Relaxed structures: P-6m2 MoP(10-10) on Im-3m Ta(100)

1 cell of MoP(10-10) on 1 of Ta(100), with [1-210] along [001]; the film is strained by +3.6% and +2.0% in the plane and −1.8% along its normal. The learned potential PET-MAD placed the film on the substrate, for up to three pairs of terminations. DFT then relaxed up to 6 Å on each side of the interface, with the rest of the substrate held and the rest of the film rigid, and the same atoms of each slab alone.

The interface (5 Mo, 5 P and 7 Ta atoms), relaxed in r2SCAN+rVV10:
17
Lattice="3.294 0 0 0 3.294 0 0 0 38.4" pbc="T T F"
Ta 3.288 3.293 7.568
Ta 1.643 1.644 9.008
Ta 3.292 3.292 10.675
Ta 1.647 1.647 12.352
Ta 0 0 14
Ta 1.647 1.648 15.61
Ta 0 0.001 17.34
P 0 1.648 19.205
Mo 1.647 0.002 20.165
P 1.647 1.649 21.982
Mo 0 0.002 22.879
P 0.001 1.649 24.713
Mo 1.647 0.003 25.616
P 1.646 1.651 27.468
Mo 3.293 0.007 28.358
P 3.286 1.654 30.269
Mo 1.637 0.008 30.874

The strained slab of P-6m2 MoP(10-10) alone (5 Mo and 5 P atoms), relaxed in r2SCAN+rVV10:
10
Lattice="3.294 0 0 0 3.294 0 0 0 25.6" pbc="T T F"
P 0.002 1.651 6.891
Mo 1.648 0.004 7.883
P 1.648 1.651 9.665
Mo 0.001 0.004 10.559
P 0.002 1.651 12.397
Mo 1.648 0.006 13.3
P 1.647 1.653 15.152
Mo 0 0.01 16.041
P 3.287 1.657 17.953
Mo 1.638 0.011 18.558
